Relaxed surfaces of MgRu2O6 (P42/mnm)

Miller indices refer to the conventional cell with roughly a = 4.6 Å, c = 9.1 Å. A slab's termination, or an adsorbate's site, needn't be the most stable one. Unless it was free, the lattice is the bulk crystal's, which may come from another functional.

A (110) slab (12 Mg, 72 O and 24 Ru atoms, net moment 0.8 μB), relaxed in r2SCAN with the first 36 atoms held:
108
Lattice="6.5098 0 0 0 9.0238 0 0 0 33.3169" pbc="T T F"
O 0 2.935 13.72
O 0 6.089 13.72
O 0 0 13.844
Mg 3.255 0 15.031
Ru 0 1.542 15.031
O 1.944 1.577 15.031
O 4.566 1.577 15.031
Ru 3.255 2.97 15.031
Mg 0 4.512 15.031
O 2.068 4.512 15.031
O 4.442 4.512 15.031
Ru 3.255 6.054 15.031
O 1.944 7.447 15.031
O 4.566 7.447 15.031
Ru 0 7.482 15.031
O 0 0 16.218
O 0 2.935 16.342
O 0 6.089 16.342
O 3.255 2.935 16.975
O 3.255 6.089 16.975
O 3.255 0 17.099
Mg 0 0 18.286
Ru 3.255 1.542 18.286
O 1.311 1.577 18.286
O 5.199 1.577 18.286
Ru 0 2.97 18.286
O 1.187 4.512 18.286
Mg 3.255 4.512 18.286
O 5.323 4.512 18.286
Ru 0 6.054 18.286
O 1.311 7.447 18.286
O 5.199 7.447 18.286
Ru 3.255 7.482 18.286
O 3.255 0 19.473
O 3.255 2.935 19.597
O 3.255 6.089 19.597
O 0 2.875 7.204
O 0 6.187 7.228
O 0 0.012 7.317
Ru 0 1.561 8.414
O 1.991 1.578 8.433
O 4.519 1.578 8.433
Mg 0 4.518 8.428
O 2.065 4.518 8.426
O 4.445 4.518 8.426
Ru 0 7.493 8.44
O 1.993 7.459 8.434
O 4.517 7.459 8.434
Mg 3.255 0.005 8.645
Ru 3.255 2.99 8.657
Ru 3.255 6.041 8.66
O 0 8.987 9.718
O 0 2.955 9.806
O 0 6.071 9.812
O 3.255 2.988 10.495
O 3.255 6.042 10.494
O 3.255 9.023 10.615
Ru 0 2.97 11.741
Ru 0 6.054 11.744
Mg 0 9.022 11.732
Ru 3.255 1.527 11.81
O 1.324 1.584 11.762
O 5.186 1.584 11.762
O 1.193 4.512 11.769
O 5.317 4.512 11.769
O 1.325 7.438 11.77
O 5.185 7.438 11.77
Ru 3.255 7.499 11.814
Mg 3.255 4.512 11.867
O 3.255 0.001 12.99
O 3.255 2.935 13.1
O 3.255 6.089 13.1
O 0 2.935 20.217
O 0 6.089 20.217
O 0 0.001 20.326
Mg 0 4.512 21.45
Ru 0 1.527 21.507
O 2.062 4.512 21.548
O 4.448 4.512 21.548
O 1.93 7.438 21.546
O 4.579 7.438 21.546
Ru 0 7.499 21.503
O 1.931 1.584 21.555
O 4.578 1.584 21.555
Ru 3.255 2.97 21.576
Ru 3.255 6.054 21.573
Mg 3.255 9.022 21.585
O 0 9.023 22.702
O 0 2.988 22.822
O 0 6.042 22.823
O 3.255 2.955 23.511
O 3.255 6.071 23.505
O 3.255 8.987 23.599
Mg 0 0.005 24.672
Ru 0 2.99 24.66
Ru 0 6.041 24.657
O 1.264 1.578 24.884
Ru 3.255 1.561 24.903
O 5.246 1.578 24.884
O 1.19 4.518 24.891
Mg 3.255 4.518 24.889
O 5.32 4.518 24.891
O 1.262 7.459 24.883
Ru 3.255 7.493 24.877
O 5.248 7.459 24.883
O 3.255 0.012 26
O 3.255 2.875 26.113
O 3.255 6.187 26.089
